Relaxed point defects in TiO3Tl2 (Pnma)

Each is one defect in a periodic cell, named by the atoms that it adds and removes. Nearby atoms may have rearranged, and its site needn't be the most stable one. Unless it was free, the lattice is the bulk crystal's, which may come from another functional.

One interstitial Tl atom (O36Ti12Tl25, charge +2, atomic moments summing to 0.8 μB), loosely relaxed in r2SCAN:
73
Lattice="0 0 -9.7431 0 -11.3826 0 -12.5593 0 0" pbc="T T T"
Ti -11.389 -10.435 -9.492
O -11.872 -8.542 -9.394
Ti -11.343 -6.635 -9.427
O -11.858 -4.742 -9.377
Ti -11.342 -2.851 -9.427
O -11.874 -0.945 -9.387
O -2.429 -4.741 -8.715
O -2.42 -8.483 -8.632
O -2.419 -1.009 -8.632
Tl -4.892 -4.737 -8.261
Tl -4.773 -8.423 -7.984
Tl -4.77 -1.075 -7.979
O -10.491 -10.432 -7.907
O -10.541 -6.648 -7.788
O -10.539 -2.839 -7.789
Tl -8.167 -10.436 -7.634
Tl -8.144 -6.587 -7.616
Tl -8.142 -2.901 -7.607
Tl -1.729 -10.437 -7.077
Tl -1.727 -6.572 -7.069
Tl -1.716 -2.914 -7.069
O -4.121 -10.437 -6.694
O -4.171 -6.608 -6.69
O -4.153 -2.878 -6.671
Tl -11.171 -8.549 -6.324
Tl -11.173 -0.936 -6.327
Tl -11.182 -4.743 -6.244
O -8.608 -8.594 -6.041
O -8.608 -0.892 -6.038
O -8.68 -4.751 -5.888
O -5.575 -8.544 -5.291
O -5.57 -0.943 -5.278
Ti -5.033 -10.434 -5.102
Ti -5.071 -6.629 -5.08
O -5.57 -4.744 -5.13
Ti -5.07 -2.858 -5.072
Ti -7.504 -8.546 -4.658
Ti -7.503 -0.941 -4.656
Ti -7.511 -4.745 -4.554
O -6.994 -6.672 -4.488
O -6.997 -2.817 -4.499
O -6.953 -10.433 -4.433
O -3.884 -10.428 -3.754
O -3.911 -6.674 -3.737
O -3.922 -2.816 -3.718
Tl -1.358 -10.435 -3.402
Tl -1.361 -6.61 -3.439
Tl -1.365 -2.88 -3.437
O -8.504 -8.582 -3.098
O -8.496 -0.908 -3.091
O -8.313 -4.741 -2.925
Tl -10.917 -8.387 -2.704
Tl -10.914 -1.102 -2.707
Tl -10.725 -4.742 -2.607
Tl -4.376 -8.478 -2.172
Tl -4.377 -0.999 -2.174
Tl -4.432 -4.749 -2.069
O -2.026 -8.535 -1.891
O -2.025 -4.747 -1.926
O -2.027 -0.953 -1.893
Tl -8.102 -10.432 -1.824
Tl -7.665 -6.69 -1.483
Tl -7.667 -2.796 -1.478
O -10.324 -10.439 -1.219
O -10.135 -6.642 -0.998
O -10.134 -2.841 -0.998
O -0.765 -10.436 -0.251
O -0.706 -6.639 -0.327
Ti -1.219 -4.743 -0.287
O -0.704 -2.849 -0.336
Ti -1.239 -8.518 -0.244
Ti -1.239 -0.971 -0.246
Tl -5.818 -10.437 -0.102

O in place of one Ti atom (O37Ti11Tl24, charge -2), loosely relaxed in r2SCAN:
72
Lattice="0 0 -9.7431 0 -11.3826 0 -12.5593 0 0" pbc="T T T"
O -9.95 -10.855 -9.484
Ti -11.474 -6.567 -9.366
Ti -11.476 -2.918 -9.346
O -12.08 -8.329 -9.166
O -12.137 -4.737 -9.082
O -12.179 -1.223 -9.033
O -2.575 -4.728 -8.885
O -2.573 -1.157 -8.897
O -2.507 -8.381 -8.833
Tl -4.975 -8.549 -8.394
Tl -5.054 -4.735 -8.425
Tl -5.01 -0.962 -8.41
O -10.14 -10.563 -8.067
O -10.582 -6.556 -7.727
O -10.55 -2.958 -7.725
Tl -7.874 -10.433 -7.384
Tl -8.24 -6.649 -7.424
Tl -8.22 -2.841 -7.407
Tl -1.866 -10.473 -7.329
Tl -1.967 -6.588 -7.195
Tl -1.978 -2.891 -7.189
O -4.281 -10.453 -6.856
O -4.374 -6.617 -6.924
O -4.387 -2.853 -6.911
Tl -11.322 -8.719 -6.742
Tl -11.315 -0.882 -6.602
Tl -11.324 -4.759 -6.217
O -8.698 -8.566 -5.814
O -8.695 -0.96 -5.759
O -8.74 -4.724 -5.74
O -5.637 -8.545 -5.306
O -5.644 -4.737 -5.284
O -5.638 -0.943 -5.272
Ti -5.076 -10.435 -5.209
Ti -5.113 -6.642 -5.247
Ti -5.112 -2.837 -5.228
Ti -7.512 -8.538 -4.495
Ti -7.502 -4.742 -4.473
Ti -7.511 -0.948 -4.453
O -6.948 -10.432 -4.368
O -6.971 -6.641 -4.437
O -6.957 -2.841 -4.365
O -3.839 -6.644 -4.012
O -3.827 -2.847 -4.004
O -3.845 -10.425 -3.922
Tl -1.285 -10.427 -3.548
Tl -1.206 -6.629 -3.426
Tl -1.211 -2.879 -3.439
O -8.284 -8.514 -2.835
O -8.285 -4.755 -2.815
O -8.325 -0.934 -2.795
Tl -10.681 -4.733 -2.609
Tl -4.477 -4.745 -2.376
Tl -4.281 -8.47 -2.291
Tl -4.265 -1.015 -2.276
Tl -10.671 -0.799 -2.191
Tl -10.659 -8.721 -2.125
O -1.922 -8.547 -2.064
O -2.171 -4.752 -2.085
O -1.895 -0.949 -2.09
Tl -7.199 -10.404 -1.467
Tl -7.68 -6.664 -1.297
Tl -7.659 -2.837 -1.315
O -10.221 -6.525 -0.92
O -10.219 -2.869 -0.909
O -0.663 -2.95 -0.706
O -0.692 -6.542 -0.647
O -9.287 -9.731 -0.366
Ti -1.329 -4.74 -0.434
O -1.021 -10.458 -0.28
Ti -1.206 -8.589 -0.319
Ti -1.226 -0.945 -0.321

O in place of one Ti atom (O37Ti11Tl24, charge -4), loosely relaxed in r2SCAN:
72
Lattice="0 0 -9.7431 0 -11.3826 0 -12.5593 0 0" pbc="T T T"
O -11.874 -1.063 -9.558
Ti -11.374 -2.884 -9.448
Ti -11.41 -6.634 -9.347
O -12.118 -8.369 -9.224
O -2.569 -8.184 -9.137
O -12.012 -4.767 -9.107
O -2.29 -1.116 -8.792
O -2.424 -4.785 -8.736
Tl -4.965 -8.578 -8.51
Tl -4.912 -4.754 -8.48
Tl -4.771 -0.897 -8.517
Tl -9.254 -10.444 -8.151
O -10.534 -2.843 -7.814
O -10.57 -6.637 -7.696
Tl -8.222 -6.614 -7.612
Tl -8.206 -2.787 -7.529
Tl -1.225 -10.253 -7.433
O -11.403 -10.841 -7.165
Tl -1.897 -6.735 -7.238
Tl -1.85 -2.855 -7.147
O -4.38 -10.427 -6.977
O -4.303 -6.689 -7.005
O -4.268 -2.826 -7.007
Tl -11.321 -4.694 -6.361
O -8.646 -8.382 -5.938
O -8.695 -4.727 -5.889
O -11.466 -10.208 -5.81
O -8.748 -1.14 -5.78
Tl -11.204 -1.355 -5.641
Tl -10.991 -7.934 -5.454
O -5.615 -4.749 -5.515
O -5.573 -0.981 -5.354
Ti -5.066 -10.449 -5.316
O -5.54 -8.532 -5.295
Ti -5.056 -6.633 -5.334
Ti -5.05 -2.864 -5.347
O -6.967 -10.449 -4.617
Ti -7.456 -8.541 -4.635
Ti -7.462 -4.75 -4.617
Ti -7.457 -0.977 -4.583
O -6.888 -6.621 -4.511
O -6.876 -2.889 -4.48
O -3.806 -6.553 -4.079
O -3.795 -2.914 -4.095
O -3.811 -10.472 -4.025
Tl -1.212 -10.486 -3.619
Tl -1.218 -6.483 -3.503
Tl -1.206 -2.928 -3.394
O -8.264 -8.495 -3.013
O -8.272 -4.777 -2.962
O -8.128 -1.008 -2.899
Tl -10.651 -4.866 -2.597
Tl -4.22 -8.494 -2.405
Tl -4.489 -4.733 -2.436
Tl -4.292 -1.003 -2.411
O -1.831 -8.467 -2.278
Tl -10.602 -0.717 -2.193
Tl -10.68 -8.823 -2.074
O -1.924 -1.033 -2.091
O -2.233 -4.718 -1.955
Tl -7.343 -10.422 -1.516
Tl -7.596 -6.695 -1.48
Tl -7.61 -2.904 -1.426
O -10.108 -3.021 -0.981
O -9.532 -10.452 -0.873
O -10.085 -6.648 -0.837
O -0.578 -6.511 -0.77
O -0.652 -2.966 -0.602
O -1.068 -10.383 -0.456
Ti -1.199 -8.484 -0.497
Ti -1.259 -4.755 -0.375
Ti -1.121 -0.88 -0.404

O in place of one Ti atom (O37Ti11Tl24, charge -1, atomic moments summing to 0.9 μB), loosely relaxed in r2SCAN:
72
Lattice="0 0 -9.7431 0 -11.3826 0 -12.5593 0 0" pbc="T T T"
O -10.148 -10.767 -9.416
Ti -11.461 -6.601 -9.391
Ti -11.473 -2.891 -9.359
O -12.054 -8.371 -9.158
O -12.07 -4.741 -9.145
O -12.195 -1.205 -8.99
O -2.547 -4.731 -8.878
O -2.591 -1.15 -8.867
O -2.502 -8.393 -8.813
Tl -4.959 -8.53 -8.414
Tl -5.041 -4.737 -8.449
Tl -5.014 -0.959 -8.413
O -10.198 -10.58 -8.058
O -10.59 -6.574 -7.724
O -10.558 -2.947 -7.717
Tl -8.229 -6.628 -7.426
Tl -8.215 -2.855 -7.408
Tl -1.858 -10.468 -7.3
Tl -7.838 -10.41 -7.288
Tl -1.959 -6.584 -7.19
Tl -1.981 -2.896 -7.178
O -4.301 -10.438 -6.866
O -4.374 -6.619 -6.92
O -4.395 -2.854 -6.917
Tl -11.353 -8.631 -6.658
Tl -11.382 -0.986 -6.513
Tl -11.309 -4.763 -6.222
O -8.707 -8.578 -5.8
O -8.705 -0.916 -5.769
O -8.737 -4.736 -5.737
O -5.635 -8.544 -5.282
O -5.628 -4.739 -5.254
O -5.636 -0.935 -5.268
Ti -5.063 -10.431 -5.208
Ti -5.103 -6.643 -5.242
Ti -5.107 -2.835 -5.231
Ti -7.506 -8.528 -4.488
Ti -7.494 -4.741 -4.47
Ti -7.503 -0.951 -4.47
O -6.942 -10.428 -4.357
O -6.973 -6.644 -4.432
O -6.97 -2.836 -4.403
O -3.825 -6.657 -4.007
O -3.824 -2.829 -4.001
O -3.822 -10.423 -3.933
Tl -1.286 -10.447 -3.547
Tl -1.218 -6.636 -3.448
Tl -1.222 -2.87 -3.447
O -8.286 -8.529 -2.822
O -8.273 -4.745 -2.808
O -8.305 -0.934 -2.8
Tl -10.684 -4.725 -2.594
Tl -4.438 -4.743 -2.371
Tl -10.679 -0.888 -2.417
Tl -10.672 -8.625 -2.337
Tl -4.236 -8.481 -2.291
Tl -4.248 -0.999 -2.285
O -1.886 -8.557 -2.056
O -2.116 -4.767 -2.094
O -1.904 -0.956 -2.074
Tl -7.187 -10.413 -1.554
Tl -7.653 -6.648 -1.294
Tl -7.652 -2.845 -1.295
O -10.212 -6.59 -0.964
O -10.222 -2.793 -0.938
O -0.672 -2.93 -0.678
O -0.688 -6.573 -0.612
Ti -1.291 -4.746 -0.428
O -1.016 -10.467 -0.273
O -9.433 -9.792 -0.293
Ti -1.198 -8.602 -0.302
Ti -1.243 -0.946 -0.297

O in place of one Ti atom (O37Ti11Tl24, charge -3, atomic moments summing to 0.9 μB), loosely relaxed in r2SCAN:
72
Lattice="0 0 -9.7431 0 -11.3826 0 -12.5593 0 0" pbc="T T T"
O -11.854 -8.453 -9.476
Ti -11.32 -6.623 -9.499
Ti -11.319 -2.867 -9.488
O -11.854 -1.037 -9.462
O -11.943 -4.746 -9.249
O -2.378 -8.357 -8.818
O -2.43 -4.74 -8.808
O -2.377 -1.133 -8.816
Tl -10.417 -10.429 -8.741
Tl -4.883 -8.533 -8.478
Tl -4.931 -4.742 -8.47
Tl -4.881 -0.956 -8.478
O -10.428 -6.604 -7.898
O -10.432 -2.895 -7.885
Tl -8.098 -2.781 -7.554
Tl -8.095 -6.719 -7.548
Tl -1.756 -10.435 -7.328
Tl -1.847 -6.618 -7.177
Tl -1.844 -2.87 -7.175
O -4.294 -10.435 -6.976
O -4.26 -6.641 -6.984
O -4.258 -2.843 -6.98
Tl -11.216 -4.761 -6.474
O -11.621 -10.478 -6.278
O -8.626 -4.747 -5.933
O -8.747 -8.325 -5.808
Tl -11.152 -7.985 -5.758
O -8.734 -1.158 -5.826
Tl -11.12 -1.564 -5.72
O -5.564 -8.529 -5.376
O -5.532 -4.742 -5.406
O -5.561 -0.955 -5.372
Ti -5.075 -10.432 -5.324
Ti -5.023 -6.644 -5.315
Ti -5.024 -2.839 -5.313
O -11.224 -10.461 -4.96
O -6.97 -10.433 -4.634
Ti -7.46 -8.523 -4.614
Ti -7.418 -4.744 -4.63
Ti -7.46 -0.962 -4.618
O -6.858 -6.618 -4.517
O -6.86 -2.868 -4.519
O -3.862 -10.43 -4.006
O -3.773 -6.64 -4.047
O -3.778 -2.843 -4.041
Tl -1.285 -10.436 -3.563
Tl -1.183 -6.607 -3.45
Tl -1.189 -2.882 -3.447
O -8.235 -4.741 -2.986
O -8.137 -8.49 -2.936
O -8.148 -0.998 -2.945
Tl -10.626 -4.736 -2.734
Tl -10.64 -8.678 -2.438
Tl -4.282 -8.508 -2.362
Tl -4.404 -4.742 -2.422
Tl -4.284 -0.967 -2.359
Tl -10.649 -0.804 -2.417
O -1.891 -8.52 -2.079
O -1.892 -0.969 -2.076
O -2.082 -4.746 -2.031
Tl -7.428 -10.438 -1.471
Tl -7.585 -2.859 -1.453
Tl -7.591 -6.618 -1.45
O -9.704 -10.428 -1.218
O -10.083 -6.52 -1.058
O -10.076 -2.964 -1.042
O -0.638 -6.577 -0.59
O -0.634 -2.912 -0.591
Ti -1.128 -8.565 -0.374
Ti -1.215 -4.744 -0.393
Ti -1.126 -0.927 -0.371
O -1.005 -10.437 -0.317

O in place of one Tl atom (O37Ti12Tl23, charge +1), loosely relaxed in r2SCAN:
72
Lattice="0 0 -9.7431 0 -11.3826 0 -12.5593 0 0" pbc="T T T"
Ti -11.387 -10.434 -9.312
Ti -11.415 -6.636 -9.278
O -11.887 -8.538 -9.216
Ti -11.353 -2.848 -9.232
O -11.932 -4.752 -9.068
O -11.905 -0.943 -9.124
O -2.43 -8.54 -8.748
O -2.434 -4.747 -8.686
O -2.41 -0.943 -8.678
Tl -4.904 -4.683 -8.304
Tl -4.884 -1 -8.306
Tl -4.936 -8.536 -8.242
Tl -8.179 -10.736 -7.91
Tl -8.189 -6.329 -7.908
O -10.608 -10.356 -7.567
O -10.547 -2.838 -7.589
O -10.65 -6.748 -7.506
Tl -8.148 -2.857 -7.494
Tl -1.822 -10.407 -7.061
Tl -1.841 -6.66 -7.059
Tl -1.839 -2.848 -7.027
O -4.205 -10.522 -6.797
O -4.222 -6.547 -6.805
O -4.242 -2.841 -6.708
O -8.271 -8.513 -6.533
Tl -10.574 -8.543 -6.318
Tl -11.207 -4.691 -6.054
Tl -11.191 -0.956 -6.065
O -8.668 -4.826 -5.891
O -8.661 -0.896 -5.923
O -5.516 -8.534 -5.431
Ti -5.016 -10.438 -5.169
Ti -5.007 -6.629 -5.16
O -5.568 -4.76 -5.118
Ti -5.071 -2.842 -5.091
O -5.579 -0.923 -5.121
Ti -7.414 -8.534 -4.961
Ti -7.492 -4.773 -4.556
O -7.031 -2.848 -4.567
Ti -7.502 -0.932 -4.573
O -6.997 -10.342 -4.502
O -6.948 -6.727 -4.463
O -10.15 -9.073 -4.235
O -3.815 -10.366 -3.868
O -3.794 -6.7 -3.871
O -9.024 -8.313 -3.831
O -3.893 -2.837 -3.751
Tl -1.244 -10.443 -3.381
Tl -1.24 -6.627 -3.382
Tl -1.35 -2.848 -3.383
O -8.306 -4.76 -2.922
O -8.317 -0.926 -2.94
Tl -10.736 -0.906 -2.458
Tl -10.726 -4.759 -2.433
Tl -4.343 -8.526 -2.177
Tl -4.398 -4.799 -2.181
Tl -4.402 -0.88 -2.184
O -1.955 -8.536 -1.931
O -2.008 -4.738 -1.877
O -2.012 -0.96 -1.877
Tl -7.813 -10.25 -1.696
Tl -7.856 -6.832 -1.681
Tl -7.633 -2.836 -1.4
O -10.123 -2.869 -0.771
O -10.08 -10.592 -0.718
O -10.095 -6.452 -0.661
O -0.641 -10.445 -0.382
O -0.646 -6.63 -0.376
Ti -1.184 -8.541 -0.275
O -0.649 -2.851 -0.32
Ti -1.209 -4.731 -0.231
Ti -1.198 -0.963 -0.238

O in place of one Tl atom (O37Ti12Tl23, charge -1), loosely relaxed in r2SCAN:
72
Lattice="0 0 -9.7431 0 -11.3826 0 -12.5593 0 0" pbc="T T T"
Ti -11.345 -10.45 -9.3
Ti -11.345 -6.627 -9.304
Ti -11.326 -2.846 -9.275
O -11.866 -8.539 -9.182
O -11.878 -4.746 -9.136
O -11.879 -0.949 -9.129
O -2.422 -8.539 -8.863
O -2.469 -4.714 -8.807
O -2.473 -0.982 -8.807
Tl -4.933 -8.538 -8.448
Tl -4.944 -4.749 -8.373
Tl -4.949 -0.948 -8.366
O -10.595 -10.362 -7.556
O -10.597 -6.714 -7.559
O -10.537 -2.848 -7.622
Tl -8.153 -10.494 -7.428
Tl -8.153 -6.581 -7.422
Tl -8.159 -2.851 -7.444
Tl -1.865 -10.397 -7.078
Tl -1.865 -6.684 -7.078
Tl -1.895 -2.849 -7.14
O -4.342 -10.38 -6.872
O -4.345 -6.691 -6.873
O -4.295 -2.851 -6.84
Tl -11.042 -8.537 -6.325
Tl -11.269 -4.715 -6.137
Tl -11.268 -0.979 -6.138
O -8.855 -8.538 -5.859
O -8.739 -4.685 -5.799
O -8.737 -1.009 -5.808
O -0.285 -8.543 -5.341
Ti -5.057 -10.43 -5.204
Ti -5.056 -6.644 -5.203
O -5.568 -4.74 -5.193
Ti -5.045 -2.845 -5.173
O -5.572 -0.952 -5.208
O -5.574 -8.537 -5.1
O -7.024 -6.637 -4.65
O -7.023 -10.44 -4.646
Ti -7.526 -8.538 -4.55
Ti -7.485 -4.739 -4.522
O -6.949 -2.846 -4.452
Ti -7.487 -0.956 -4.528
O -3.767 -10.444 -3.966
O -3.762 -6.633 -3.967
O -3.79 -2.841 -3.907
Tl -1.084 -10.412 -3.577
Tl -1.078 -6.668 -3.572
Tl -1.25 -2.843 -3.467
O -8.123 -8.535 -2.899
O -8.219 -4.787 -2.854
O -8.229 -0.908 -2.863
Tl -10.627 -4.807 -2.47
Tl -10.633 -0.886 -2.469
Tl -4.224 -8.536 -2.33
Tl -4.29 -4.779 -2.281
Tl -4.294 -0.91 -2.279
O -1.796 -8.541 -2.05
O -1.942 -4.633 -1.927
O -1.948 -1.062 -1.923
Tl -7.553 -2.842 -1.368
Tl -7.628 -10.366 -1.332
Tl -7.625 -6.712 -1.325
O -10.102 -2.845 -0.832
O -10.049 -10.582 -0.721
O -10.049 -6.497 -0.725
O -0.595 -10.451 -0.4
O -0.594 -6.629 -0.402
Ti -1.127 -8.54 -0.349
Ti -1.183 -4.73 -0.291
O -0.607 -2.847 -0.3
Ti -1.187 -0.964 -0.289

O in place of one Tl atom (O37Ti12Tl23, charge -3), loosely relaxed in r2SCAN:
72
Lattice="0 0 -9.7431 0 -11.3826 0 -12.5593 0 0" pbc="T T T"
Ti -11.352 -10.511 -9.654
O -11.8 -4.704 -9.624
Ti -11.267 -2.795 -9.556
O -11.851 -8.589 -9.503
O -0.758 -2.769 -9.531
Ti -11.36 -6.668 -9.434
O -2.428 -8.681 -8.756
O -2.629 -0.834 -8.772
O -9.993 -10.697 -8.506
O -0.116 -11.303 -8.399
O -2.382 -4.74 -8.41
Tl -4.896 -8.58 -8.318
Tl -4.972 -0.901 -8.299
Tl -4.873 -4.724 -8.191
O -10.652 -2.623 -7.87
O -10.629 -6.485 -7.813
Tl -8.229 -2.793 -7.519
Tl -7.924 -10.326 -7.4
Tl -8.313 -6.765 -7.357
Tl -1.793 -6.776 -7.065
Tl -1.838 -2.588 -7.055
Tl -1.815 -10.346 -6.932
O -4.256 -6.722 -6.774
O -4.297 -2.753 -6.756
O -4.416 -10.434 -6.737
Tl -11.144 -0.462 -6.55
Tl -11.259 -4.647 -6.315
O -8.489 -0.926 -5.894
O -8.767 -4.703 -5.815
O -8.704 -8.582 -5.673
O -5.584 -4.735 -5.298
Ti -5.049 -6.622 -5.14
Ti -5.033 -2.851 -5.097
Ti -5.025 -10.419 -5.035
O -5.513 -8.517 -5.022
O -5.477 -0.95 -4.976
Ti -7.492 -4.737 -4.559
O -6.967 -6.616 -4.534
Ti -7.419 -0.942 -4.47
O -6.918 -10.426 -4.357
Ti -7.461 -8.53 -4.428
O -6.934 -2.861 -4.449
O -3.756 -10.398 -3.762
O -3.841 -6.508 -3.824
O -3.809 -2.964 -3.797
Tl -1.334 -6.426 -3.425
Tl -1.299 -2.873 -3.36
Tl -1.188 -10.47 -3.263
Tl -10.675 -8.387 -2.949
O -8.209 -4.782 -2.894
Tl -10.767 -1.02 -2.873
O -8.294 -0.991 -2.875
O -8.24 -8.439 -2.788
Tl -10.623 -4.736 -2.597
Tl -4.357 -8.483 -2.215
Tl -4.386 -4.724 -2.12
Tl -4.267 -0.928 -2.113
O -1.992 -8.183 -1.964
O -1.917 -1.126 -1.854
O -1.988 -4.63 -1.677
O -10.408 -10.311 -1.571
Tl -7.544 -2.849 -1.4
Tl -7.68 -6.604 -1.256
Tl -8.035 -10.455 -1.25
O -10.133 -6.675 -1.017
O -9.884 -3.09 -0.947
O -0.83 -10.345 -0.84
O -11.675 -1.074 -0.587
Ti -1.214 -8.548 -0.337
Ti -1.171 -0.834 -0.133
O -0.767 -6.609 -0.004
Ti -1.205 -4.671 -0.047

O in place of one Tl atom (O37Ti12Tl23, charge -2, atomic moments summing to 0.8 μB), relaxed in r2SCAN:
72
Lattice="0 0 -9.7431 0 -11.3826 0 -12.5593 0 0" pbc="T T T"
Ti -11.321 -10.469 -9.569
O -11.822 -4.712 -9.592
O -0.786 -2.774 -9.64
Ti -11.307 -2.808 -9.52
O -11.875 -8.584 -9.423
Ti -11.361 -6.663 -9.407
O -2.67 -0.78 -8.878
O -2.436 -8.713 -8.795
O -2.396 -4.759 -8.49
O -0.21 -11.343 -8.272
O -10.092 -10.671 -8.288
Tl -4.946 -8.561 -8.313
Tl -4.909 -4.728 -8.251
Tl -5.028 -0.905 -8.306
O -10.635 -6.472 -7.786
O -10.662 -2.683 -7.844
Tl -8.239 -2.788 -7.474
Tl -7.963 -10.337 -7.367
Tl -8.318 -6.751 -7.345
Tl -1.939 -10.431 -7.183
Tl -1.818 -6.769 -7.097
Tl -1.847 -2.652 -7.112
O -4.268 -6.695 -6.819
O -4.301 -2.771 -6.818
O -4.249 -10.416 -6.736
Tl -11.187 -0.555 -6.42
Tl -11.269 -4.666 -6.274
O -8.75 -4.697 -5.785
O -8.532 -0.909 -5.827
O -8.657 -8.584 -5.663
O -5.585 -4.725 -5.317
Ti -5.045 -6.611 -5.171
O -5.501 -8.522 -5.102
Ti -5.031 -2.841 -5.149
O -5.49 -0.933 -5.099
Ti -4.999 -10.416 -5.042
O -6.932 -6.61 -4.482
Ti -7.477 -4.727 -4.531
Ti -7.408 -0.932 -4.453
Ti -7.421 -8.528 -4.418
O -6.906 -2.844 -4.417
O -6.863 -10.422 -4.314
O -3.822 -6.516 -3.872
O -3.788 -2.921 -3.867
O -3.794 -10.409 -3.733
Tl -1.316 -6.459 -3.461
Tl -1.282 -2.878 -3.441
Tl -1.226 -10.429 -3.319
Tl -10.623 -8.423 -2.866
O -8.215 -4.761 -2.871
O -8.202 -8.457 -2.769
O -8.257 -0.962 -2.84
Tl -10.719 -0.988 -2.745
Tl -10.631 -4.766 -2.592
Tl -4.37 -8.443 -2.21
Tl -4.388 -4.708 -2.186
Tl -4.278 -0.972 -2.121
O -1.992 -8.245 -2.002
O -1.898 -1.104 -1.924
O -1.989 -4.645 -1.759
O -10.293 -10.291 -1.373
Tl -7.576 -2.848 -1.359
Tl -7.877 -10.431 -1.25
Tl -7.649 -6.597 -1.25
O -10.121 -6.69 -0.97
O -9.98 -3.007 -0.994
O -0.761 -10.351 -0.827
Ti -1.202 -8.551 -0.367
O -11.693 -0.998 -0.394
Ti -1.191 -0.843 -0.215
O -0.766 -6.622 -0.094
Ti -1.217 -4.695 -0.121

Ti in place of one O atom (O35Ti13Tl24, charge +2), loosely relaxed in r2SCAN:
72
Lattice="0 0 -9.7431 0 -11.3826 0 -12.5593 0 0" pbc="T T T"
O -11.712 -8.559 -9.692
Ti -11.281 -2.877 -9.594
Ti -11.337 -10.393 -9.477
Ti -11.254 -6.643 -9.533
O -2.459 -4.719 -8.778
O -2.608 -0.968 -8.763
O -2.478 -8.486 -8.721
Tl -5.017 -8.47 -8.36
Tl -5.089 -0.953 -8.361
Tl -5.019 -4.736 -8.341
O -10.634 -2.793 -7.95
O -10.561 -10.441 -7.888
O -10.576 -6.609 -7.859
Tl -8.168 -10.528 -7.263
Tl -8.147 -6.606 -7.305
Tl -8.209 -2.747 -7.329
Tl -1.931 -6.597 -7.089
Tl -2.103 -10.317 -7.021
Tl -2.079 -2.925 -7.025
Tl -12.075 -0.92 -7
O -4.482 -10.416 -6.847
O -4.353 -6.592 -6.793
O -4.451 -2.835 -6.8
Tl -11.248 -4.698 -6.309
Tl -11.205 -8.525 -6.211
O -8.745 -8.586 -5.711
O -8.748 -4.585 -5.648
O -8.714 -1.016 -5.505
O -5.645 -0.94 -5.153
Ti -5.097 -10.416 -5.136
O -5.578 -8.52 -5.102
Ti -5.071 -6.611 -5.131
O -5.584 -4.698 -5.091
Ti -5.062 -2.818 -5.083
O -7.007 -6.613 -4.542
Ti -7.472 -8.514 -4.442
Ti -7.458 -4.713 -4.408
O -6.964 -10.425 -4.34
Tl -10.946 -0.964 -4.274
Ti -7.427 -0.928 -4.298
O -6.896 -2.804 -4.113
O -3.772 -10.443 -3.932
O -3.801 -6.618 -3.859
O -3.724 -2.793 -3.902
Tl -1.283 -6.681 -3.471
Tl -1.309 -10.452 -3.437
Tl -1.268 -2.779 -3.446
Tl -10.529 -4.926 -2.774
O -8.128 -8.48 -2.746
O -8.129 -4.838 -2.722
O -8.284 -0.795 -2.561
Tl -10.483 -8.854 -2.525
Tl -4.363 -8.541 -2.231
Tl -4.266 -4.741 -2.228
Tl -4.393 -0.894 -2.23
O -1.903 -8.57 -1.88
O -1.842 -4.691 -1.93
O -2.009 -0.932 -1.855
Ti -9.876 -0.983 -1.627
Tl -7.188 -3.061 -1.298
Tl -7.544 -6.655 -1.191
O -10.027 -6.73 -1.09
O -9.87 -2.761 -1.121
Tl -7.561 -10.18 -1.015
O -11.432 -0.863 -0.423
Ti -1.163 -4.727 -0.267
Ti -1.2 -8.528 -0.23
Ti -1.301 -0.934 -0.206
O -0.677 -6.626 -0.123
O -0.647 -2.77 -0.06
O -0.716 -10.472 -0.01
O -11.677 -4.715 -0.033

Ti in place of one O atom (O35Ti13Tl24, charge +4), loosely relaxed in r2SCAN:
72
Lattice="0 0 -9.7431 0 -11.3826 0 -12.5593 0 0" pbc="T T T"
O -11.672 -4.734 -9.575
Ti -11.452 -10.438 -9.514
Ti -11.369 -2.889 -9.399
Ti -11.266 -6.658 -9.345
O -11.713 -8.648 -9.209
O -2.464 -0.888 -8.806
O -2.471 -8.585 -8.71
O -2.45 -4.824 -8.749
Tl -5.007 -8.542 -8.303
Tl -4.997 -4.731 -8.341
Tl -5.018 -0.936 -8.314
O -10.604 -6.554 -7.658
O -10.934 -2.625 -7.705
Tl -8.142 -10.418 -7.273
Tl -8.14 -6.551 -7.262
Tl -8.298 -2.794 -7.31
Tl -1.979 -2.835 -7.093
Tl -1.994 -10.482 -7.049
Tl -1.976 -6.641 -7.027
Tl -11.346 -0.378 -6.859
O -4.34 -10.434 -6.754
O -4.391 -6.629 -6.813
O -4.398 -2.82 -6.798
Tl -11.267 -8.362 -6.151
Tl -11.321 -4.647 -6.095
O -8.767 -8.643 -5.676
O -8.805 -4.597 -5.605
O -8.763 -0.894 -5.587
O -5.724 -0.928 -5.218
Ti -5.077 -10.435 -5.084
O -5.621 -8.556 -5.125
Ti -5.105 -6.621 -5.149
O -5.632 -4.698 -5.123
Ti -5.097 -2.819 -5.123
O -7.032 -6.627 -4.528
Ti -7.485 -8.522 -4.415
Ti -7.492 -4.715 -4.389
Ti -7.501 -0.929 -4.348
O -6.961 -10.449 -4.19
O -6.974 -2.791 -4.188
Tl -11.193 -1.037 -4.034
O -3.815 -6.625 -3.899
O -3.794 -2.801 -3.898
O -3.803 -10.459 -3.836
Tl -1.29 -6.666 -3.471
Tl -1.384 -2.899 -3.534
Tl -1.37 -10.407 -3.432
O -8.177 -8.451 -2.727
O -8.136 -4.829 -2.68
Tl -10.528 -8.557 -2.594
O -8.488 -0.925 -2.612
Tl -10.525 -4.817 -2.548
Tl -4.356 -8.461 -2.217
Tl -4.303 -4.776 -2.226
Tl -4.401 -0.965 -2.211
O -2.009 -1.047 -1.967
O -1.963 -8.507 -1.869
O -1.867 -4.75 -1.912
Ti -9.91 -0.984 -1.471
Tl -7.177 -10.219 -1.308
Tl -7.152 -3.058 -1.276
Tl -7.533 -6.662 -1.13
O -10.066 -6.773 -0.914
O -9.854 -10.632 -0.708
O -9.774 -2.652 -0.709
Ti -1.252 -1.005 -0.356
O -0.685 -10.457 -0.322
O -11.671 -0.986 -0.333
Ti -1.231 -8.529 -0.219
Ti -1.18 -4.79 -0.244
O -0.61 -6.69 -0.148
O -0.718 -2.858 -0.043
